Relaxed structures from a DFT study of a neutral Ga atom on Si's site in H-covered 4H-SiC(000-1)

They can include metastable forms, forms that only their symmetry keeps from distorting, and reference structures, such as a clean host or a free molecule. Many lattices were held, and may come from another functional. Learned potentials proposed many of the starting structures, and made any amorphous part.

A slab (60 C, 1 Ga, 24 H and 59 Si atoms, net moment 1 μB), relaxed in r2SCAN+rVV10 with the first 36 atoms held:
144
Lattice="10.6518 0 0 -5.3259 9.2247 0 0 0 25" pbc="T T F"
H 1.775 0 6
H 7.101 0 6
H -0.888 1.538 6
H 4.438 1.538 6
H 1.775 3.075 6
H 7.101 3.075 6
H -0.888 4.612 6
H 4.438 4.612 6
H -3.551 6.15 6
H 1.775 6.15 6
H -0.888 7.687 6
H 4.438 7.687 6
Si 1.775 0 7.49
Si 7.101 0 7.49
Si -0.888 1.538 7.49
Si 4.438 1.538 7.49
Si 1.775 3.075 7.49
Si 7.101 3.075 7.49
Si -0.888 4.612 7.49
Si 4.438 4.612 7.49
Si -3.551 6.15 7.49
Si 1.775 6.15 7.49
Si -0.888 7.687 7.49
Si 4.438 7.687 7.49
C 3.551 0 8.117
C 8.877 0 8.117
C 0.888 1.538 8.117
C 6.213 1.538 8.117
C -1.775 3.075 8.117
C 3.551 3.075 8.117
C 0.888 4.612 8.117
C 6.213 4.612 8.117
C -1.775 6.15 8.117
C 3.551 6.15 8.117
C -4.438 7.687 8.117
C 0.888 7.687 8.117
Si 3.55 0 10.001
Si 8.877 0 10
Si 0.888 1.537 10.001
Si 6.214 1.538 10.001
Si -1.775 3.075 10
Si 3.55 3.075 10.001
Si 0.887 4.613 10
Si 6.213 4.612 10.001
Si -1.776 6.149 10
Si 3.55 6.15 10.001
Si -4.439 7.687 10.001
Si 0.887 7.688 10.001
C 0 0 10.629
C 5.326 0 10.627
C 2.663 1.538 10.627
C 7.991 1.538 10.625
C 0 3.075 10.629
C 5.326 3.075 10.627
C -2.663 4.612 10.629
C 2.662 4.614 10.625
C 5.325 6.15 10.629
C 0 6.15 10.629
C -2.664 7.686 10.625
C 2.663 7.688 10.629
Si 0.001 0.001 12.52
Si 5.325 0.002 12.518
Si 2.665 1.538 12.519
Si 7.989 1.538 12.515
Si 0.001 3.075 12.52
Si 5.325 3.074 12.519
Si -2.664 4.612 12.519
Si 2.662 4.613 12.513
Si 5.326 6.149 12.52
Si 0 6.151 12.52
Si -2.664 7.687 12.514
Si 2.662 7.688 12.52
C 6.22 1.538 13.146
C 3.547 3.082 13.146
C -1.779 9.218 13.146
C 8.876 0.001 13.153
C 0.889 1.538 13.156
C -1.776 3.075 13.152
C 0.888 4.613 13.152
C 6.212 4.612 13.156
C 3.55 6.149 13.152
C -1.776 6.151 13.152
C -4.438 7.687 13.152
C 0.886 7.689 13.156
Si 3.556 0.011 15.034
Si 8.873 0.003 15.036
Si 0.893 1.537 15.042
Si 6.199 1.538 15.035
Si 3.557 3.064 15.035
Si 8.872 3.073 15.035
Si 0.89 4.611 15.036
Si 6.21 4.608 15.042
Si 3.549 6.146 15.035
Si -1.777 6.154 15.035
Si -4.436 7.689 15.035
Si 0.883 7.693 15.042
C 4.436 1.537 15.608
C 7.099 0.004 15.675
C -0.887 1.538 15.665
C 1.778 3.076 15.675
C 7.099 3.072 15.674
C -0.889 4.613 15.659
C 4.435 4.61 15.674
C 7.099 6.149 15.664
C 1.774 6.152 15.665
C -0.891 7.69 15.674
C 4.437 7.688 15.659
C -3.549 9.224 15.675
Si -0.889 4.615 17.544
Si 4.439 7.689 17.544
Si 7.11 0.008 17.571
Si -0.882 1.54 17.554
Ga 4.437 1.539 17.629
Si 1.775 3.088 17.571
Si 7.11 3.073 17.57
Si 4.43 4.62 17.57
Si 7.099 6.148 17.553
Si 1.773 6.157 17.554
Si -0.898 7.685 17.571
Si -3.55 9.216 17.571
C -1.758 3.082 18.148
C 0.871 4.628 18.148
C -1.781 6.132 18.148
C 3.546 6.17 18.148
C 6.198 7.674 18.148
C 3.57 9.22 18.148
C 0.889 1.539 18.156
C 6.332 1.541 18.238
C 3.491 3.181 18.239
C 6.213 4.613 18.155
C 0.886 7.691 18.155
C -1.836 9.123 18.237
H -1.758 3.084 19.25
H 0.869 4.627 19.25
H -1.78 6.13 19.25
H 3.571 9.218 19.25
H 0.884 1.538 19.258
H 6.371 1.541 19.337
H 3.472 3.215 19.338
H 6.216 4.618 19.258
H 3.548 6.17 19.25
H 0.888 7.686 19.258
H 6.196 7.674 19.25
H -1.856 9.089 19.336

A slab (60 C, 1 Ga, 24 H and 59 Si atoms, net moment 1 μB), relaxed in r2SCAN+rVV10 with the first 36 atoms held:
144
Lattice="10.6518 0 0 -5.3259 9.2247 0 0 0 25" pbc="T T F"
H 1.775 0 6
H 7.101 0 6
H -0.888 1.538 6
H 4.438 1.538 6
H 1.775 3.075 6
H 7.101 3.075 6
H -0.888 4.612 6
H 4.438 4.612 6
H -3.551 6.15 6
H 1.775 6.15 6
H -0.888 7.687 6
H 4.438 7.687 6
Si 1.775 0 7.49
Si 7.101 0 7.49
Si -0.888 1.538 7.49
Si 4.438 1.538 7.49
Si 1.775 3.075 7.49
Si 7.101 3.075 7.49
Si -0.888 4.612 7.49
Si 4.438 4.612 7.49
Si -3.551 6.15 7.49
Si 1.775 6.15 7.49
Si -0.888 7.687 7.49
Si 4.438 7.687 7.49
C 3.551 0 8.117
C 8.877 0 8.117
C 0.888 1.538 8.117
C 6.213 1.538 8.117
C -1.775 3.075 8.117
C 3.551 3.075 8.117
C 0.888 4.612 8.117
C 6.213 4.612 8.117
C -1.775 6.15 8.117
C 3.551 6.15 8.117
C -4.438 7.687 8.117
C 0.888 7.687 8.117
Si 8.877 0 10.003
Si 0.888 1.536 9.999
Si 6.215 1.538 9.999
Si -1.774 3.075 10.003
Si 3.551 3.075 10.004
Si 0.887 4.614 9.999
Si 6.215 4.612 9.999
Si -1.775 6.15 10.003
Si 3.549 6.151 9.999
Si -4.439 7.686 10.003
Si 0.887 7.688 10.003
Si -1.777 9.223 9.999
C 0 -0.001 10.632
C 5.326 0.001 10.632
C 2.658 1.528 10.618
C 7.99 1.538 10.632
C 0.001 3.075 10.632
C 5.337 3.075 10.618
C -2.662 4.613 10.632
C 2.658 4.622 10.617
C 5.325 6.149 10.632
C -0.001 6.151 10.633
C -2.663 7.686 10.632
C 2.663 7.689 10.633
Si 0.002 0.002 12.524
Si 5.325 0.002 12.525
Si 2.666 1.543 12.509
Si 7.986 1.538 12.524
Si 0.002 3.075 12.525
Si 5.32 3.076 12.509
Si 2.666 4.608 12.507
Si 7.986 4.612 12.524
Si 0.001 6.148 12.524
Si 5.325 6.148 12.525
Si -2.662 7.69 12.524
Si 2.664 7.685 12.524
C 3.55 3.075 13.054
C 3.55 0.002 13.162
C 8.877 0 13.159
C 0.889 1.538 13.162
C 6.212 1.538 13.162
C 8.875 3.075 13.161
C 0.889 4.611 13.162
C 6.211 4.612 13.162
C 3.551 6.148 13.162
C -1.776 6.15 13.159
C -4.438 7.688 13.161
C 0.888 7.686 13.161
Ga 3.551 3.075 15.035
Si 8.871 3.073 15.047
Si -1.777 6.149 15.042
Si -4.437 7.689 15.047
Si 0.889 7.682 15.046
Si 3.55 9.223 15.042
Si 0.88 1.54 15.051
Si 6.211 1.528 15.05
Si 0.881 4.606 15.05
Si 6.211 4.62 15.051
Si 3.559 6.151 15.051
Si -1.769 9.219 15.051
C 1.776 0.002 15.682
C 4.489 1.444 15.728
C 9.751 1.532 15.678
C 1.669 3.073 15.728
C 7.096 3.074 15.682
C -0.902 4.617 15.678
C 4.49 4.702 15.727
C 1.777 6.145 15.682
C -3.539 6.158 15.678
C -0.886 7.673 15.678
C 4.44 7.701 15.678
C 1.787 9.215 15.678
Si 1.776 0.002 17.575
Si 7.103 0.001 17.57
Si -0.887 1.537 17.57
Si 4.447 1.523 17.584
Si 1.759 3.075 17.584
Si 7.1 3.076 17.575
Si -0.888 4.615 17.57
Si 4.447 4.628 17.583
Si 1.777 6.149 17.575
Si -3.549 6.15 17.57
Si -0.888 7.688 17.57
Si 4.438 7.689 17.57
C 8.877 0.001 18.169
C 0.883 1.53 18.188
C 6.223 1.537 18.187
C -1.773 3.075 18.165
C 3.551 3.076 18.162
C 0.883 4.621 18.187
C 6.223 4.614 18.187
C -1.775 6.151 18.169
C 3.547 6.159 18.187
C 0.887 7.689 18.165
C 6.213 7.686 18.165
C -1.779 9.217 18.188
H 8.877 0 19.271
H 0.87 1.505 19.29
H 6.25 1.538 19.289
H -1.769 3.075 19.268
H 3.551 3.075 19.266
H 0.87 4.645 19.29
H 6.249 4.612 19.29
H -1.775 6.15 19.271
H 3.532 6.181 19.29
H 0.885 7.693 19.267
H 6.21 7.681 19.268
H -1.795 9.193 19.29

A slab (60 C, 1 Ga, 24 H and 59 Si atoms, net moment 1 μB), relaxed in r2SCAN+rVV10 with the first 36 atoms held:
144
Lattice="10.6518 0 0 -5.3259 9.2247 0 0 0 25" pbc="T T F"
H 1.775 0 6
H 7.101 0 6
H -0.888 1.538 6
H 4.438 1.538 6
H 1.775 3.075 6
H 7.101 3.075 6
H -0.888 4.612 6
H 4.438 4.612 6
H -3.551 6.15 6
H 1.775 6.15 6
H -0.888 7.687 6
H 4.438 7.687 6
Si 1.775 0 7.49
Si 7.101 0 7.49
Si -0.888 1.538 7.49
Si 4.438 1.538 7.49
Si 1.775 3.075 7.49
Si 7.101 3.075 7.49
Si -0.888 4.612 7.49
Si 4.438 4.612 7.49
Si -3.551 6.15 7.49
Si 1.775 6.15 7.49
Si -0.888 7.687 7.49
Si 4.438 7.687 7.49
C 3.551 0 8.117
C 8.877 0 8.117
C 0.888 1.538 8.117
C 6.213 1.538 8.117
C -1.775 3.075 8.117
C 3.551 3.075 8.117
C 0.888 4.612 8.117
C 6.213 4.612 8.117
C -1.775 6.15 8.117
C 3.551 6.15 8.117
C -4.438 7.687 8.117
C 0.888 7.687 8.117
Si 3.546 0.008 9.995
Si 8.878 0.001 10.003
Si 0.896 1.537 9.995
Si 6.21 1.539 10.006
Si -1.774 3.075 10.003
Si 3.547 3.069 9.995
Si 0.89 4.61 10.006
Si 6.212 4.612 10.003
Si 3.551 6.148 10.003
Si -1.775 6.152 10.003
Si -4.436 7.69 10.006
Si 0.887 7.689 10.003
C 2.664 1.539 10.543
C 0 0.001 10.637
C 5.325 0 10.638
C 7.988 1.537 10.635
C 0 3.074 10.637
C 5.325 3.076 10.638
C -2.663 4.613 10.635
C 2.664 4.613 10.638
C 0 6.149 10.635
C 5.326 6.151 10.635
C -2.662 7.688 10.637
C 2.663 7.687 10.635
Si 10.642 0.004 12.532
Ga 2.663 1.539 12.523
Si 7.983 1.536 12.528
Si -0.009 3.069 12.532
Si 5.325 3.086 12.533
Si 2.673 4.617 12.532
Si 7.988 4.612 12.526
Si 0.002 6.144 12.527
Si 5.328 6.153 12.528
Si -2.655 7.68 12.532
Si 2.663 7.686 12.526
Si -0.001 9.213 12.532
C 0.782 1.536 13.208
C 6.208 1.537 13.165
C 8.86 3.078 13.167
C 3.603 3.165 13.207
C 0.89 4.608 13.165
C 6.224 4.624 13.167
C -1.771 6.136 13.167
C 3.555 6.165 13.167
C -4.437 7.69 13.166
C 0.898 7.675 13.167
C -1.724 9.133 13.208
C 3.536 9.222 13.167
Si 6.209 1.536 15.049
Si 0.889 4.608 15.05
Si -4.437 7.69 15.05
Si 8.873 0.001 15.053
Si 0.873 1.536 15.053
Si 3.557 3.087 15.052
Si 8.872 3.072 15.052
Si 6.212 4.615 15.053
Si -1.773 6.147 15.052
Si 3.553 6.15 15.053
Si 0.887 7.682 15.052
Si -1.77 9.211 15.053
C 1.774 -0.001 15.684
C 4.436 1.536 15.683
C 9.749 1.536 15.703
C 1.775 3.072 15.683
C 7.096 3.075 15.684
C -0.888 4.607 15.684
C 4.444 4.622 15.703
C 1.777 6.146 15.684
C -3.549 6.151 15.684
C -0.882 7.674 15.703
C 4.438 7.69 15.684
C 1.771 9.222 15.684
Si 4.437 1.536 17.572
Si 9.757 1.536 17.587
Si 1.775 3.074 17.573
Si 7.099 3.075 17.576
Si -0.889 4.61 17.576
Si 4.44 4.616 17.587
Si -3.55 6.15 17.576
Si 1.776 6.148 17.576
Si -0.885 7.682 17.587
Si 4.438 7.688 17.576
Si -3.551 9.224 17.573
Si 1.774 9.223 17.576
C 0.887 1.537 18.174
C 6.212 1.536 18.171
C 3.55 3.074 18.173
C 8.873 3.076 18.179
C 0.887 4.611 18.172
C 6.216 4.613 18.179
C -1.776 6.146 18.179
C 3.549 6.152 18.179
C -4.438 7.687 18.172
C 0.891 7.685 18.179
C -1.776 9.223 18.173
C 3.547 9.221 18.179
H 3.547 0.005 19.276
H 0.893 1.536 19.276
H 6.212 1.536 19.274
H 3.547 3.067 19.276
H 8.868 3.086 19.282
H 0.886 4.611 19.274
H 6.227 4.612 19.282
H -1.783 6.136 19.282
H 3.543 6.162 19.282
H 0.902 7.686 19.282
H 6.213 7.686 19.275
H 3.542 9.211 19.282
